Relaxed structures from a DFT study of the I2 stacking fault on (0001) in a random wurtzite Al0.833Sc0.167N alloy

They can include metastable forms and reference structures, such as a clean host or a free molecule. Learned potentials proposed many of the starting structures, and made any amorphous part.

The alloy (Al60N72Sc12), relaxed in r2SCAN:
144
Lattice="9.5503 -5.5139 0 0 11.0278 0 1.5917 -0.919 15.1566" pbc="T T T"
Sc 7.926 6.393 0.136
Al 6.319 -1.815 0.2
Sc 9.565 -1.807 0.218
Al 1.626 0.857 0.218
Al 4.812 0.942 0.211
Al 7.939 0.953 0.222
Al 3.237 3.718 0.248
Al 4.719 6.468 0.25
Al 3.134 9.173 0.225
Al 6.383 3.633 0.272
Al 9.564 3.625 0.25
Al 1.602 6.465 0.26
N 6.505 -1.933 2.083
N 1.499 0.811 2.095
N 7.982 0.946 2.133
N 4.925 0.995 2.091
N 3.199 3.824 2.121
N 3.041 9.098 2.112
N 6.393 3.71 2.184
N 9.512 3.672 2.156
N 1.541 6.43 2.181
N 4.747 6.464 2.15
N 9.572 -1.853 2.299
N 7.952 6.422 2.259
Sc 4.79 -0.963 2.699
Al 7.96 -0.888 2.708
Sc 3.183 1.86 2.73
Al 9.533 1.876 2.749
Al 4.791 4.634 2.736
Al 6.346 7.313 2.736
Al 1.543 10.059 2.749
Al 9.571 -3.729 2.768
Al 6.43 1.893 2.769
Al 1.617 4.609 2.772
Al 7.966 4.602 2.802
Al 3.132 7.314 2.756
N 7.818 -0.798 4.586
N 9.729 -3.772 4.67
N 1.647 -0.941 4.675
N 6.372 1.912 4.695
N 9.529 2.009 4.667
N 1.715 4.498 4.675
N 4.766 4.566 4.665
N 7.966 4.641 4.747
N 3.131 7.305 4.671
N 6.21 7.276 4.651
N 4.768 -0.947 4.799
N 3.246 1.792 4.826
Sc 7.966 -2.767 5.172
Al 9.639 -5.554 5.299
Sc 9.567 0.035 5.277
Al 6.316 0.086 5.282
Al 1.67 2.711 5.344
Al 4.782 2.772 5.336
Al 7.945 2.821 5.342
Al 3.206 5.477 5.304
Al 6.304 5.485 5.276
Al 4.695 8.221 5.298
Al 1.608 8.283 5.285
Al 3.203 -0.031 5.357
N 9.722 -5.584 7.223
N 8.067 -2.669 7.221
N 6.365 0.181 7.172
N 3.135 5.479 7.24
N 6.211 5.459 7.18
N 1.611 8.23 7.202
N 4.642 8.179 7.193
N 3.229 -0.031 7.271
N 1.616 2.755 7.271
N 4.739 2.776 7.272
N 7.956 2.796 7.319
N 9.562 0.014 7.354
Sc 6.318 -1.785 7.83
Al 1.682 0.917 7.847
Al 7.958 0.916 7.848
Al 4.777 0.954 7.84
Al 9.635 3.645 7.808
Al 4.69 6.405 7.828
Sc 7.96 6.4 7.8
Al 3.159 9.162 7.849
Al 9.604 -1.823 7.888
Al 3.166 3.683 7.882
Al 6.292 3.696 7.852
Al 1.597 6.434 7.863
N 7.948 0.722 9.729
N 4.823 0.907 9.746
N 1.753 0.988 9.738
N 9.719 3.625 9.676
N 4.719 6.484 9.731
N 7.849 -4.529 9.844
N 9.555 -1.878 9.791
N 3.212 -1.837 9.764
N 3.157 3.709 9.833
N 6.228 3.782 9.759
N 1.591 6.43 9.762
N 6.33 -1.839 9.894
Sc 7.975 2.712 10.23
Al 3.25 -0.004 10.348
Al 9.572 -0.044 10.345
Al 4.746 2.731 10.319
Al 3.174 5.572 10.343
Sc 9.597 -5.496 10.398
Al 7.926 -2.719 10.407
Al 6.36 -0.027 10.417
Al 1.581 2.754 10.366
Al 6.265 5.595 10.357
Al 1.66 8.244 10.363
Al 4.756 8.277 10.402
N 4.792 2.595 12.19
N 3.185 5.696 12.22
N 6.307 5.674 12.238
N 4.762 -2.705 12.309
N 7.92 -2.717 12.303
N 3.194 -0.026 12.265
N 6.384 -0.009 12.327
N 9.584 -0.018 12.262
N 1.431 2.662 12.271
N 8.105 2.659 12.278
N 1.62 8.282 12.266
N 9.51 5.471 12.499
Sc 3.171 3.7 12.761
Sc 6.412 3.684 12.829
Al 7.89 -4.53 12.874
Al 6.343 -1.827 12.904
Al 9.486 -1.829 12.862
Al 1.611 0.874 12.879
Al 4.781 0.865 12.9
Al 8.001 0.878 12.881
Al 9.597 3.592 12.913
Al 1.589 6.465 12.869
Al 4.747 6.52 12.889
Al 3.176 9.188 12.877
N 9.417 -1.755 14.75
N 1.731 0.857 14.734
N 7.792 6.518 14.75
N 6.308 -1.817 14.847
N 4.797 0.929 14.836
N 7.96 0.922 14.781
N 9.569 3.478 14.786
N 3.325 3.767 14.814
N 1.603 6.402 14.788
N 4.743 6.45 14.794
N 3.168 9.156 14.776
N 6.425 3.696 14.901

The alloy (Al60N72Sc12), relaxed in r2SCAN:
144
Lattice="9.5503 -5.5139 0 0 11.0278 0 -1.5917 -0.919 15.1498" pbc="T T T"
Sc 7.938 6.384 0.108
Al 6.34 -1.816 0.217
Al 1.619 0.856 0.244
Al 7.932 0.933 0.243
Al 4.807 0.969 0.2
Sc 0.026 3.7 0.201
Al 1.6 6.456 0.245
Al 3.117 9.166 0.223
Al 6.383 3.642 0.273
Al 3.24 3.741 0.272
Al 4.733 6.483 0.279
Al 0.012 9.116 0.259
N 3.011 -1.938 2.103
N 6.53 -1.924 2.114
N 1.492 0.806 2.132
N 4.91 1.051 2.066
N 1.534 6.414 2.147
N 7.992 -4.64 2.206
N 7.956 0.895 2.169
N 6.39 3.73 2.177
N 3.207 3.874 2.159
N 4.782 6.508 2.199
N -0.038 9.127 2.166
N 0.061 3.628 2.259
Sc 4.763 -0.924 2.575
Al 6.448 -3.71 2.746
Sc 3.172 1.899 2.72
Al 3.101 7.311 2.735
Al 1.52 -0.986 2.76
Al 8.025 -0.959 2.764
Al -0.001 1.787 2.798
Al 6.415 1.92 2.755
Al 1.588 4.625 2.786
Al 7.986 4.581 2.771
Al 4.811 4.674 2.774
Al -0.027 7.317 2.759
N 4.641 -0.818 4.636
N 3.021 7.265 4.643
N 6.53 -3.753 4.656
N 8.064 -1.01 4.668
N 1.575 -0.947 4.691
N 0.06 1.792 4.726
N 6.352 2.025 4.671
N 1.575 4.57 4.7
N 8.022 4.576 4.69
N 4.786 4.662 4.732
N -0.055 7.305 4.674
N 3.18 1.919 4.811
Sc 4.771 -2.786 5.202
Al 8.04 -2.803 5.309
Al 0.028 -0.024 5.314
Sc 6.381 0.047 5.285
Al 3.119 0.068 5.291
Al 7.98 2.777 5.294
Al 0.009 5.482 5.309
Al 3.119 5.485 5.283
Al 6.46 5.484 5.291
Al 1.511 8.229 5.269
Al 1.573 2.772 5.35
Al 4.765 2.839 5.356
N 7.988 -2.761 7.246
N 4.885 -2.69 7.248
N 0.054 -0.024 7.236
N 3.167 0.154 7.184
N 7.98 2.718 7.208
N 6.543 5.444 7.215
N -0.056 5.484 7.244
N 3.026 5.459 7.184
N 1.463 8.192 7.169
N 1.534 2.771 7.281
N 4.775 2.801 7.334
N 6.375 0.012 7.361
Al 8.054 -4.597 7.83
Sc 3.139 -1.801 7.849
Al 1.591 0.95 7.842
Al 4.764 0.91 7.849
Al 6.455 3.649 7.813
Al 3.099 3.693 7.85
Al 1.504 6.414 7.819
Sc 4.78 6.383 7.812
Al -0.02 9.169 7.835
Al 6.423 -1.83 7.883
Al 7.959 0.923 7.867
Al -0.027 3.687 7.884
N 8.126 -4.526 9.724
N 4.758 0.722 9.732
N 1.638 0.905 9.747
N 6.537 3.631 9.681
N 1.535 6.491 9.727
N 6.373 -1.881 9.788
N 7.955 0.919 9.764
N -0.031 3.712 9.835
N 3.039 3.783 9.756
N 0.033 9.194 9.754
N 3.146 -1.84 9.911
N 4.669 6.493 9.856
Sc 4.789 2.716 10.224
Al 0.068 -0.003 10.345
Al 6.386 -0.045 10.339
Al 1.561 2.731 10.315
Al -0.01 5.577 10.34
Al 7.948 -2.762 10.362
Al 4.743 -2.722 10.411
Al 3.174 -0.027 10.426
Al 8.029 2.733 10.359
Sc 6.421 5.534 10.404
Al 3.079 5.594 10.356
Al 1.572 8.279 10.41
N 1.612 2.596 12.185
N 0.003 5.7 12.218
N 3.123 5.674 12.237
N 7.796 -2.856 12.266
N 4.734 -2.716 12.308
N 0.012 -0.028 12.259
N 3.196 -0.008 12.342
N 6.398 -0.02 12.254
N 4.918 2.661 12.275
N 7.989 2.766 12.262
N 1.578 8.324 12.321
N 6.327 5.469 12.506
Sc -0.011 3.699 12.746
Sc 3.226 3.687 12.835
Al 7.983 -4.642 12.874
Al 3.16 -1.827 12.918
Al 6.303 -1.829 12.858
Al 1.59 0.872 12.905
Al 4.822 0.88 12.879
Al 7.952 0.947 12.865
Al 6.415 3.585 12.907
Al 1.566 6.517 12.892
Al 4.705 6.499 12.875
Al -0.012 9.19 12.88
N 6.236 -1.76 14.741
N -1.441 0.852 14.72
N 1.602 0.944 14.845
N 4.784 0.926 14.778
N 7.961 0.872 14.783
N 6.392 3.464 14.778
N 0.153 3.764 14.793
N 1.565 6.446 14.795
N 4.612 6.527 14.753
N -0.025 9.157 14.778
N 3.126 -1.814 14.88
N 3.245 3.713 14.91

The alloy (Al60N72Sc12), relaxed in r2SCAN:
144
Lattice="9.5503 -5.5139 0 0 11.0278 0 0 1.838 15.152" pbc="T T T"
Sc 7.927 6.399 0.122
Al 6.335 -1.807 0.222
Al 1.611 0.852 0.236
Al 4.801 0.94 0.196
Al 7.942 0.932 0.24
Sc 0.033 3.705 0.197
Al 1.619 6.456 0.247
Al 3.117 9.166 0.218
Al 6.382 3.643 0.261
Al 3.245 3.732 0.269
Al 4.737 6.489 0.271
Al 0.004 9.119 0.264
N 6.531 -1.899 2.122
N 1.47 0.8 2.121
N 4.899 0.986 2.062
N 2.997 9.09 2.1
N 7.98 0.901 2.166
N 9.48 3.622 2.181
N 6.386 3.726 2.16
N 3.221 3.847 2.155
N 1.58 6.413 2.151
N 7.954 6.443 2.226
N 4.788 6.514 2.183
N 0.086 3.645 2.257
Sc 4.745 -0.976 2.639
Sc 3.168 1.863 2.707
Al 6.4 1.897 2.696
Al 0.017 7.309 2.749
Al 9.546 -3.708 2.788
Al 8.049 -0.949 2.756
Al 1.626 4.622 2.797
Al 7.949 4.631 2.765
Al 4.813 4.679 2.751
Al 3.138 7.321 2.76
Al 6.403 7.362 2.793
Al 1.497 10.038 2.754
N 6.254 1.952 4.58
N 4.623 -1.001 4.73
N 8.115 -0.999 4.662
N 0.064 1.818 4.704
N 1.657 4.559 4.724
N 4.784 4.674 4.686
N 7.942 4.768 4.684
N 0.112 7.246 4.653
N 3.16 7.315 4.677
N 6.367 7.411 4.742
N 1.532 10.059 4.675
N 3.185 1.816 4.803
Sc 6.371 -0.002 5.21
Al 8.044 -2.789 5.296
Al 3.093 -0.044 5.31
Al 1.618 2.742 5.34
Al 4.742 2.844 5.271
Sc 7.987 2.796 5.284
Al 0.082 5.463 5.312
Al 3.186 5.518 5.318
Al 6.353 5.584 5.337
Al 1.601 8.23 5.3
Al 4.702 8.229 5.297
Al 0.015 11.044 5.3
N 8.124 -2.823 7.222
N 3.037 -0.087 7.204
N 4.78 2.936 7.165
N 0.029 5.508 7.247
N 1.535 8.235 7.236
N 4.608 8.203 7.195
N 0.015 10.99 7.213
N 6.475 0.091 7.252
N 1.638 2.74 7.256
N 3.139 5.522 7.255
N 6.361 5.554 7.317
N 7.973 2.77 7.36
Sc 6.358 -1.875 7.801
Al 1.56 0.901 7.848
Sc 4.719 0.973 7.835
Al 0.088 3.677 7.84
Al 3.19 3.708 7.834
Al 6.368 3.673 7.849
Al 8.036 6.405 7.81
Al 3.09 9.162 7.829
Al 8.019 0.933 7.889
Al 1.573 6.437 7.873
Al 4.694 6.442 7.851
Al 0.003 9.193 7.868
N 6.354 3.48 9.732
N 0.162 3.746 9.732
N 3.232 3.661 9.741
N 8.121 6.383 9.679
N 3.123 9.242 9.733
N 6.255 -1.775 9.844
N 1.616 0.925 9.763
N 7.967 0.879 9.791
N 9.548 3.674 9.765
N 1.565 6.464 9.828
N 4.632 6.533 9.757
N 4.735 0.92 9.899
Sc 6.38 5.469 10.237
Al 7.98 2.713 10.344
Al 1.658 2.755 10.346
Al 3.154 5.484 10.316
Al 1.58 8.329 10.342
Sc 8.004 -2.737 10.396
Al 3.16 0.008 10.402
Al 6.333 0.038 10.401
Al 9.541 -0.004 10.365
Al 4.767 2.73 10.424
Al 4.67 8.349 10.352
Al 0.065 11.003 10.362
N 3.204 5.349 12.185
N 4.717 8.431 12.233
N 1.594 8.453 12.22
N 9.391 -0.096 12.269
N 6.327 0.042 12.297
N 3.167 0.053 12.312
N 1.603 2.729 12.261
N 4.789 2.747 12.34
N 7.991 2.738 12.26
N 6.509 5.416 12.287
N 0.026 11.036 12.265
N 7.917 -2.8 12.498
Sc 1.584 6.455 12.75
Sc 4.815 6.446 12.834
Al 6.298 -1.768 12.872
Al 1.578 0.918 12.878
Al 4.751 0.924 12.908
Al 7.894 0.927 12.858
Al 0.021 3.629 12.873
Al 3.183 3.625 12.906
Al 6.412 3.633 12.886
Al 9.546 3.704 12.87
Al 8.006 6.348 12.911
Al 3.159 9.275 12.885
N 6.206 -1.735 14.749
N 7.829 0.998 14.743
N 0.143 3.611 14.722
N 3.194 3.692 14.846
N 6.373 3.676 14.789
N 7.982 6.233 14.783
N 1.753 6.521 14.795
N 0.011 9.145 14.792
N 3.163 9.206 14.787
N 1.562 11.91 14.779
N 4.714 0.931 14.858
N 4.835 6.471 14.907

The alloy (Al60N72Sc12), relaxed in r2SCAN:
144
Lattice="9.5503 -5.5139 0 0 11.0278 0 -1.5917 0.919 15.158" pbc="T T T"
Sc 7.932 6.387 0.126
Al 6.329 -1.814 0.247
Al 1.616 0.861 0.234
Al 4.798 0.948 0.203
Sc 0.04 3.706 0.2
Al 3.121 9.173 0.234
Al 7.946 0.942 0.26
Al 6.382 3.633 0.271
Al 3.235 3.725 0.26
Al 1.618 6.462 0.252
Al 4.726 6.475 0.268
Al 0.013 9.127 0.255
N 1.468 0.827 2.117
N 4.892 1.014 2.063
N 3.193 3.842 2.138
N 3.007 9.107 2.122
N 6.52 -1.926 2.168
N 7.994 0.924 2.199
N 6.383 3.704 2.169
N 1.58 6.431 2.161
N 7.96 6.392 2.229
N 4.768 6.475 2.169
N -0.045 9.159 2.152
N 0.079 3.651 2.258
Sc 4.752 -0.933 2.65
Al 8.046 -0.938 2.743
Sc 3.159 1.878 2.729
Al 6.395 1.886 2.734
Al 4.794 4.636 2.738
Al -0.028 1.806 2.782
Al 1.619 4.64 2.794
Al 7.961 4.574 2.775
Al 3.153 7.327 2.763
Al 6.39 7.288 2.76
Al 0.041 7.367 2.755
Al 1.501 10.073 2.752
N 8.115 -0.965 4.611
N 6.249 1.906 4.61
N 0.164 7.446 4.647
N 1.543 -0.88 4.661
N 4.632 -0.849 4.714
N -0.011 1.83 4.684
N 1.646 4.615 4.709
N 4.756 4.565 4.653
N 7.961 4.555 4.688
N 6.355 7.177 4.654
N 3.214 7.342 4.672
N 3.134 1.855 4.814
Sc 6.388 -1.863 5.22
Al 3.094 9.187 5.226
Al 1.539 0.93 5.292
Al 4.748 0.96 5.282
Sc 7.995 0.969 5.251
Al 0.08 3.662 5.272
Al 3.197 3.685 5.322
Al 6.341 3.688 5.253
Al 1.639 6.445 5.292
Al 4.76 6.356 5.25
Al 7.97 6.389 5.259
Al 0.008 9.223 5.289
N 3.02 9.127 7.115
N 7.95 -4.576 7.185
N 4.927 0.95 7.17
N 1.444 0.991 7.193
N 0.051 3.714 7.211
N 6.381 3.656 7.182
N 4.767 6.264 7.175
N 1.572 6.426 7.22
N -0.05 9.21 7.215
N 6.503 -1.783 7.297
N 3.201 3.658 7.254
N 8.009 0.942 7.354
Al 8.049 -2.743 7.82
Sc 3.16 0.03 7.808
Al 4.818 2.727 7.795
Al 1.593 2.773 7.825
Al 7.946 2.774 7.849
Al 3.144 5.497 7.819
Al 6.407 5.476 7.755
Sc 4.749 8.243 7.8
Al 1.507 8.263 7.808
Al -0.048 11.042 7.829
Al 6.433 0.024 7.878
Al 0.015 5.518 7.875
N 6.509 5.473 9.649
N 8.121 -2.7 9.733
N 4.783 2.564 9.705
N 1.644 2.741 9.743
N 3.059 5.61 9.747
N 1.528 8.324 9.723
N 0.021 0.009 9.757
N 6.357 -0.033 9.798
N 7.936 2.764 9.762
N -0.014 5.536 9.847
N 4.657 -2.689 9.861
N 3.153 -0.008 9.893
Sc 4.793 4.539 10.275
Al 1.576 4.564 10.333
Al -0.022 7.416 10.345
Sc 6.404 -3.654 10.417
Al 1.57 -0.907 10.404
Al 4.739 -0.884 10.435
Al 7.943 -0.926 10.369
Al 0.069 1.837 10.361
Al 3.189 1.805 10.412
Al 6.386 1.791 10.373
Al 8.011 4.582 10.358
Al 3.075 7.428 10.366
N 1.622 4.431 12.198
N -0.003 7.542 12.223
N 3.119 7.511 12.25
N 7.793 -1.015 12.279
N 1.577 -0.862 12.316
N 4.734 -0.878 12.328
N 0.011 1.813 12.272
N 3.205 1.827 12.337
N 6.398 1.816 12.283
N 4.92 4.491 12.31
N 7.982 4.609 12.268
N 6.32 7.307 12.519
Sc -0.007 5.539 12.743
Al 7.979 -2.803 12.883
Al 4.701 -2.689 12.895
Al 3.158 0.009 12.923
Al 6.3 0.006 12.887
Al 1.597 2.704 12.905
Al 4.82 2.708 12.906
Al 7.953 2.79 12.879
Al 6.415 5.428 12.926
Sc 3.226 5.526 12.852
Al 1.562 8.362 12.895
Al -0.011 11.029 12.883
N -1.45 2.693 14.73
N 4.612 -2.66 14.775
N 6.234 0.078 14.781
N 7.97 2.716 14.801
N 1.604 2.772 14.839
N 4.783 2.751 14.803
N 6.388 5.307 14.792
N 0.159 5.611 14.791
N 1.568 8.295 14.798
N -0.022 10.998 14.784
N 3.125 0.016 14.877
N 3.242 5.54 14.917

The alloy (Al60N72Sc12), relaxed in r2SCAN:
144
Lattice="9.5503 -5.5139 0 0 11.0278 0 0 -1.838 15.158" pbc="T T T"
Sc 7.936 6.385 0.129
Al 1.619 0.861 0.232
Al 4.798 0.946 0.194
Sc 0.042 3.704 0.201
Al 3.123 9.177 0.226
Al 6.327 -1.815 0.253
Al 7.945 0.94 0.264
Al 6.383 3.63 0.273
Al 3.236 3.726 0.262
Al 1.619 6.462 0.25
Al 4.726 6.476 0.274
Al 0.015 9.128 0.256
N 3.008 -1.911 2.111
N 1.477 0.827 2.112
N 4.888 1.009 2.051
N 3.194 3.845 2.14
N 7.971 -4.639 2.237
N 6.516 -1.93 2.176
N 7.991 0.919 2.207
N 9.507 3.647 2.154
N 6.381 3.697 2.177
N 1.579 6.435 2.157
N 4.765 6.479 2.178
N 0.085 3.646 2.256
Al 8.05 -0.95 2.741
Sc 4.749 -0.929 2.658
Sc 3.164 1.879 2.728
Al 6.382 1.875 2.737
Al 4.793 4.637 2.743
Al 6.398 -3.748 2.761
Al 9.542 -3.712 2.786
Al 1.505 -0.95 2.753
Al 1.619 4.645 2.795
Al 7.961 4.569 2.781
Al 3.144 7.346 2.758
Al 0.04 7.369 2.751
N 8.124 -0.99 4.605
N 6.222 1.877 4.616
N 0.155 7.45 4.639
N 6.37 -3.873 4.656
N 1.548 -0.869 4.661
N 4.634 -0.84 4.725
N 0.034 1.821 4.69
N 7.955 4.544 4.699
N 1.642 4.631 4.708
N 4.755 4.575 4.661
N 3.193 7.386 4.662
N 3.147 1.874 4.807
Sc 6.387 -1.882 5.198
Sc 7.987 0.949 5.212
Al 6.328 3.654 5.243
Al 4.729 6.388 5.216
Al 8.011 -4.638 5.25
Al 3.094 -1.802 5.262
Al 1.591 0.93 5.319
Al 4.717 0.953 5.33
Al 0.09 3.651 5.279
Al 3.187 3.698 5.319
Al 1.632 6.465 5.289
Al 0.018 9.223 5.279
N 4.624 6.375 7.107
N 8.102 -4.538 7.17
N 3.019 -1.756 7.169
N 1.622 0.956 7.239
N 6.36 3.513 7.17
N 0.058 3.69 7.223
N 3.167 3.683 7.242
N 9.531 3.7 7.199
N 1.548 6.456 7.213
N 6.497 -1.825 7.255
N 4.786 0.897 7.264
N 7.967 0.895 7.305
Sc 4.721 -2.73 7.831
Al 8.043 -2.75 7.829
Al 0.068 0.022 7.811
Al 3.17 0.018 7.826
Al 6.393 -0.037 7.843
Al 4.737 2.744 7.823
Al 7.992 2.729 7.792
Al 0 5.507 7.838
Al 3.109 5.515 7.812
Sc 6.362 5.502 7.762
Al 1.537 8.287 7.824
Al 1.602 2.769 7.856
N 6.364 -0.194 9.747
N 3.227 -0.018 9.744
N 0.143 0.061 9.723
N 8.101 2.729 9.681
N 3.126 5.573 9.726
N 7.968 -2.798 9.762
N 9.54 -0.015 9.754
N 1.573 2.785 9.828
N 4.654 2.855 9.751
N 6.256 5.592 9.83
N 1.61 8.277 9.754
N 4.737 -2.763 9.91
Al 3.165 1.81 10.325
Sc 6.386 1.784 10.288
Al 1.581 4.655 10.346
Al 9.539 -3.682 10.363
Al 6.337 -3.635 10.419
Al 4.77 -0.952 10.428
Al 7.98 -0.976 10.366
Al 1.648 -0.919 10.353
Sc 7.987 4.626 10.431
Al 4.678 4.678 10.356
Al 0.052 7.328 10.355
Al 3.157 7.364 10.412
N 3.21 1.676 12.192
N 1.595 4.781 12.224
N 4.72 4.759 12.244
N 9.386 -3.773 12.275
N 6.332 -3.636 12.318
N 1.596 -0.944 12.266
N 4.791 -0.93 12.347
N 7.993 -0.947 12.28
N 6.508 1.735 12.321
N 0.022 7.358 12.267
N 3.166 7.407 12.321
N 7.911 4.551 12.53
Sc 1.584 2.78 12.747
Al 4.752 -2.751 12.918
Al 7.894 -2.753 12.889
Al 3.183 -0.052 12.903
Al 6.413 -0.052 12.904
Al 0.019 -0.046 12.885
Al 9.547 0.027 12.879
Al 8.007 2.669 12.929
Sc 4.814 2.772 12.852
Al 3.158 5.603 12.894
Al 6.295 5.585 12.901
Al 1.577 8.271 12.881
N 0.143 -0.064 14.731
N 7.826 -2.682 14.784
N 3.194 0.018 14.835
N 6.378 -0.008 14.803
N 7.98 2.549 14.796
N 1.752 2.854 14.793
N 0.011 5.471 14.803
N 3.162 5.537 14.798
N 6.204 5.61 14.782
N 1.569 8.241 14.78
N 4.72 -2.744 14.87
N 4.836 2.785 14.92

The alloy (Al60N72Sc12), relaxed in r2SCAN:
144
Lattice="9.5503 -5.5139 0 0 11.0278 0 1.5917 0.919 15.1475" pbc="T T T"
Sc 7.934 6.383 0.13
Al 1.613 0.857 0.241
Al 4.799 0.952 0.202
Sc 0.042 3.702 0.22
Al 3.119 9.172 0.23
Al 6.327 -1.817 0.26
Al 7.943 0.94 0.284
Al 6.38 3.631 0.28
Al 9.567 3.613 0.26
Al 3.239 3.732 0.265
Al 1.623 6.463 0.253
Al 4.725 6.476 0.275
N 1.464 0.818 2.123
N 4.889 1.027 2.059
N 3.202 3.858 2.141
N 3.005 9.109 2.114
N 6.511 -1.933 2.187
N 7.989 0.92 2.239
N 9.514 3.642 2.154
N 6.377 3.701 2.181
N 1.594 6.437 2.156
N 7.967 6.38 2.234
N 4.767 6.479 2.175
N 9.635 -1.872 2.281
Sc 4.737 -0.916 2.636
Sc 3.148 1.891 2.71
Al 9.61 1.853 2.748
Al 9.526 -3.724 2.804
Al 8.042 -0.96 2.761
Al 6.373 1.891 2.761
Al 4.798 4.65 2.761
Al 7.965 4.556 2.773
Al 1.627 4.652 2.792
Al 3.16 7.344 2.776
Al 6.396 7.271 2.76
Al 1.51 10.069 2.768
N 8.096 -1.01 4.632
N 9.749 1.924 4.627
N 6.375 7.144 4.648
N 9.542 -3.712 4.717
N 4.603 -0.797 4.689
N 6.209 1.905 4.651
N 7.97 4.504 4.678
N 1.653 4.647 4.693
N 4.766 4.601 4.684
N 3.234 7.386 4.691
N 1.56 10.144 4.684
N 3.096 1.913 4.776
Sc 6.316 -1.889 5.16
Al 9.655 -1.855 5.249
Sc 8.011 0.96 5.16
Al 1.57 0.927 5.307
Al 4.662 0.996 5.294
Al 3.196 3.725 5.315
Al 6.336 3.688 5.282
Al 9.582 3.682 5.279
Al 7.97 6.323 5.253
Al 4.766 6.399 5.288
Al 1.669 6.463 5.3
Al 3.121 9.224 5.29
N 6.234 -1.908 7.211
N 9.712 -1.778 7.168
N 1.573 0.934 7.219
N 8.096 0.943 7.225
N 4.631 1.011 7.198
N 9.564 3.649 7.198
N 3.229 3.736 7.236
N 6.371 3.653 7.225
N 7.958 6.251 7.178
N 4.748 6.428 7.217
N 1.644 6.459 7.23
N 3.129 9.21 7.217
Sc 7.985 -2.789 7.782
Al 3.139 0.016 7.829
Sc 6.334 0.036 7.848
Al 9.632 0.011 7.82
Al 7.989 2.733 7.802
Al 1.677 2.779 7.804
Al 4.768 2.787 7.828
Al 6.325 5.497 7.805
Al 9.589 5.463 7.776
Al 1.58 8.272 7.825
Al 4.687 8.26 7.821
Al 3.187 5.535 7.86
N 7.957 2.571 9.713
N 4.823 2.746 9.745
N 1.741 2.816 9.719
N 9.689 5.459 9.665
N 6.237 5.611 9.736
N 1.569 8.257 9.742
N 4.706 8.322 9.735
N 3.205 0.004 9.758
N 9.553 -0.042 9.755
N 3.157 5.545 9.83
N 7.864 -2.693 9.852
N 6.336 -0.005 9.923
Sc 7.968 4.541 10.281
Al 4.751 4.572 10.323
Al 3.16 7.412 10.347
Sc 9.594 -3.666 10.429
Al 4.752 -0.909 10.412
Al 7.933 -0.886 10.425
Al 3.246 1.838 10.352
Al 6.367 1.811 10.423
Al 9.564 1.781 10.356
Al 1.574 4.586 10.359
Al 6.269 7.432 10.352
Al 1.644 10.08 10.351
N 4.798 4.436 12.19
N 3.178 7.538 12.224
N 6.309 7.514 12.239
N 4.759 -0.864 12.32
N 7.924 -0.878 12.323
N 3.189 1.814 12.264
N 6.385 1.831 12.344
N 9.58 1.809 12.272
N 1.422 4.497 12.27
N 8.099 4.491 12.315
N 1.613 10.114 12.263
N 9.505 -3.724 12.528
Sc 3.169 5.537 12.745
Sc 6.405 5.529 12.846
Al 7.887 -2.688 12.893
Al 3.169 0 12.875
Al 6.344 0.008 12.916
Al 9.485 0.005 12.891
Al 1.611 2.713 12.882
Al 4.774 2.708 12.901
Al 8.006 2.706 12.904
Al 9.598 5.422 12.926
Al 1.582 8.297 12.879
Al 4.747 8.359 12.886
N 1.734 2.696 14.729
N 7.796 -2.66 14.775
N 3.159 -0.03 14.773
N 9.42 0.076 14.789
N 7.972 2.749 14.801
N 4.783 2.776 14.837
N 9.572 5.302 14.792
N 3.34 5.609 14.791
N 1.599 8.225 14.804
N 4.754 8.293 14.786
N 6.311 0.016 14.874
N 6.429 5.543 14.909
